Relaxed structures: Nb5W4Al

Films of Nb5W4Al with (101) faces were cut to different thicknesses. Each has the bulk's composition, and bare surfaces. Indices refer to the conventional cell of the ordered crystal (P4/mmm). On the cubic axes of the simpler crystal in which Al and W aren't told apart, (101) is of the type {510}. The in-plane lattice was held at the bulk's, and all atoms relaxed.

The (101) surface of Nb5W4Al (P4/mmm), 6.4 Å film, relaxed in r2SCAN:
20
Lattice="16.0541 0 0 0 3.2719 0 0 0 18.7302" pbc="T T F"
Nb 9.58 0 6.584
W 1.231 1.636 6.804
Nb 12.35 0 7.147
W 4.34 1.636 7.413
Al 7.485 1.636 7.528
Nb 15.428 0 7.767
W 10.39 1.636 8.381
Nb 2.45 0 8.45
Nb 5.603 0 8.959
W 13.502 1.636 8.956
Nb 8.458 0 9.771
W 0.56 1.636 9.774
Nb 11.611 0 10.28
W 3.671 1.636 10.349
Nb 14.687 0 10.963
Al 6.576 1.636 11.202
W 9.722 1.636 11.317
Nb 1.711 0 11.584
W 12.831 1.636 11.926
Nb 4.481 0 12.146

The (101) surface of Nb5W4Al (P4/mmm), 6.4 Å film, relaxed in PBEsol:
20
Lattice="15.9672 0 0 0 3.2476 0 0 0 18.7302" pbc="T T F"
Nb 9.62 0 6.625
W 1.174 1.624 6.797
Nb 12.275 0 7.154
W 4.338 1.624 7.376
Al 7.489 1.624 7.544
Nb 15.303 0 7.77
Nb 2.422 0 8.414
W 10.345 1.624 8.456
Nb 5.576 0 8.926
W 13.426 1.624 8.996
W 0.56 1.624 9.734
Nb 8.409 0 9.804
Nb 11.563 0 10.317
W 3.64 1.624 10.275
Nb 14.649 0 10.96
Al 6.496 1.624 11.186
W 9.647 1.624 11.355
Nb 1.71 0 11.576
W 12.812 1.624 11.933
Nb 4.365 0 12.106

The (101) surface of Nb5W4Al (P4/mmm), 9.5 Å film, relaxed in r2SCAN:
30
Lattice="16.0541 0 0 0 3.2719 0 0 0 21.9101" pbc="T T F"
Nb 9.51 0 6.483
W 1.54 1.636 6.849
Nb 12.303 0 7.146
W 4.102 1.636 7.328
Al 7.439 1.636 7.361
Nb 15.529 0 7.789
W 10.411 1.636 8.306
Nb 2.471 0 8.721
Nb 5.569 0 8.9
W 13.572 1.636 8.906
Nb 8.478 0 9.547
W 0.569 1.636 9.797
Nb 11.632 0 10.165
W 3.823 1.636 10.504
Nb 14.726 0 10.955
Al 6.699 1.636 10.955
W 9.574 1.636 11.406
Nb 1.765 0 11.745
W 12.828 1.636 12.113
Nb 4.919 0 12.363
Nb 7.828 0 13.01
W 15.88 1.636 13.004
Nb 10.926 0 13.189
W 2.986 1.636 13.604
Nb 13.922 0 14.121
Al 5.958 1.636 14.549
W 9.296 1.636 14.582
Nb 1.095 0 14.764
W 11.857 1.636 15.061
Nb 3.888 0 15.427

The (101) surface of Nb5W4Al (P4/mmm), 9.5 Å film, relaxed in PBEsol:
30
Lattice="15.9672 0 0 0 3.2476 0 0 0 21.9101" pbc="T T F"
Nb 9.493 0 6.499
W 1.477 1.624 6.883
Nb 12.21 0 7.154
W 4.102 1.624 7.374
Al 7.404 1.624 7.365
Nb 15.42 0 7.806
W 10.349 1.624 8.339
Nb 2.453 0 8.722
Nb 5.552 0 8.903
W 13.487 1.624 8.936
Nb 8.43 0 9.557
W 0.564 1.624 9.799
Nb 11.57 0 10.175
W 3.793 1.624 10.5
Nb 14.646 0 10.955
Al 6.662 1.624 10.955
W 9.532 1.624 11.41
Nb 1.755 0 11.736
W 12.761 1.624 12.111
Nb 4.895 0 12.353
Nb 7.773 0 13.007
W 15.805 1.624 12.974
Nb 10.872 0 13.188
W 2.976 1.624 13.571
Nb 13.872 0 14.104
Al 5.921 1.624 14.545
W 9.222 1.624 14.536
Nb 1.115 0 14.756
W 11.847 1.624 15.027
Nb 3.832 0 15.411

The (101) surface of Nb5W4Al (P4/mmm), 12.7 Å film, relaxed in r2SCAN:
40
Lattice="16.0541 0 0 0 3.2719 0 0 0 25.0899" pbc="T T F"
Nb 9.597 0 6.489
W 1.197 1.636 6.829
Nb 12.227 0 7.159
Al 7.485 1.636 7.345
W 4.263 1.636 7.36
Nb 15.394 0 7.788
W 10.393 1.636 8.383
Nb 2.443 0 8.524
Nb 5.605 0 8.815
W 13.498 1.636 9.001
Nb 8.511 0 9.561
W 0.564 1.636 9.743
Nb 11.61 0 10.292
W 3.75 1.636 10.376
Al 6.7 1.636 10.894
Nb 14.714 0 10.959
W 9.652 1.636 11.531
Nb 1.793 0 11.673
Nb 4.862 0 12.21
W 12.821 1.636 12.2
Nb 7.871 0 12.88
W 15.967 1.636 12.89
Nb 10.94 0 13.416
W 3.081 1.636 13.559
Nb 14.073 0 14.131
Al 6.033 1.636 14.196
W 8.983 1.636 14.714
Nb 1.123 0 14.798
W 12.169 1.636 15.347
Nb 4.222 0 15.529
W 15.289 1.636 16.089
Nb 7.128 0 16.275
Nb 10.29 0 16.566
W 2.34 1.636 16.706
Nb 13.393 0 17.302
Al 5.248 1.636 17.745
W 8.47 1.636 17.73
Nb 0.506 0 17.931
W 11.536 1.636 18.261
Nb 3.136 0 18.601

The (101) surface of Nb5W4Al (P4/mmm), 12.7 Å film, relaxed in PBEsol:
40
Lattice="15.9672 0 0 0 3.2476 0 0 0 25.0899" pbc="T T F"
Nb 9.55 0 6.531
W 1.167 1.624 6.863
Nb 12.144 0 7.193
W 4.237 1.624 7.39
Al 7.429 1.624 7.371
Nb 15.287 0 7.818
W 10.332 1.624 8.425
Nb 2.419 0 8.543
Nb 5.57 0 8.847
W 13.418 1.624 9.043
Nb 8.458 0 9.576
W 0.553 1.624 9.755
Nb 11.542 0 10.317
W 3.724 1.624 10.384
Al 6.66 1.624 10.905
Nb 14.631 0 10.971
W 9.603 1.624 11.546
Nb 1.784 0 11.668
Nb 4.834 0 12.217
W 12.751 1.624 12.213
Nb 7.83 0 12.873
W 15.88 1.624 12.877
Nb 10.881 0 13.422
W 3.061 1.624 13.543
Nb 14 0 14.119
Al 6.004 1.624 14.185
W 8.94 1.624 14.706
Nb 1.122 0 14.773
W 12.111 1.624 15.335
Nb 4.206 0 15.514
W 15.213 1.624 16.047
Nb 7.094 0 16.243
Nb 10.245 0 16.547
W 2.332 1.624 16.665
Nb 13.344 0 17.271
Al 5.235 1.624 17.719
W 8.427 1.624 17.7
Nb 0.52 0 17.897
W 11.497 1.624 18.227
Nb 3.114 0 18.559
